Relaxed structures: P-3m1 Ag2F(01-11) on Fd-3m C(110)

3 cells of Ag2F(01-11) on 6 of C(110), with [10-1-1] along [1-1-4]; the film is strained by −1.6% and −2.2% in the plane and +2.6% along its normal. The learned potential PET-MAD placed the film on the substrate, for up to three pairs of terminations. DFT then relaxed up to 6 Å on each side of the interface, with the rest of the substrate held and the rest of the film rigid, and the same atoms of each slab alone.

The strained slab of P-3m1 Ag2F(01-11) alone (30 Ag and 15 F atoms), relaxed in r2SCAN+rVV10:
45
Lattice="2.5165 7.1176 0 -7.5494 0 0 0 0 24" pbc="T T F"
F -7.09 0.251 6.975
F -1.219 2.624 6.976
F -2.896 4.996 6.979
Ag -4.702 0.161 7.22
Ag -6.38 2.533 7.22
Ag -0.507 4.905 7.22
Ag -1.901 0.362 7.271
Ag -3.579 2.734 7.272
Ag -5.256 5.107 7.271
Ag -6.252 0.841 9.579
F -1.084 0.94 9.622
Ag -3.5 1.014 9.633
Ag -0.38 3.213 9.58
F -2.761 3.313 9.624
Ag -5.178 3.387 9.632
Ag -2.058 5.585 9.58
F -4.439 5.686 9.623
Ag 0.694 5.759 9.633
Ag -0.317 1.454 11.961
F -2.731 1.564 12.007
Ag -5.141 1.677 12.041
Ag -1.994 3.826 11.961
F -4.409 3.937 12.007
Ag 0.73 4.05 12.041
Ag -3.672 6.199 11.961
F 1.463 6.309 12.007
Ag -0.947 6.422 12.041
Ag -1.977 2.099 14.381
F -4.383 2.179 14.409
Ag 0.798 2.286 14.426
Ag -3.654 4.472 14.381
F 1.489 4.551 14.409
Ag -0.88 4.658 14.426
Ag 2.217 6.844 14.381
F -0.189 6.923 14.409
Ag -2.558 7.031 14.426
Ag -1.869 0.399 16.783
Ag -6.616 0.599 16.808
Ag -3.547 2.772 16.783
Ag -0.745 2.971 16.808
Ag -5.225 5.144 16.783
Ag -2.422 5.344 16.808
F -4.237 0.503 17.074
F -5.915 2.876 17.074
F -0.043 5.248 17.074
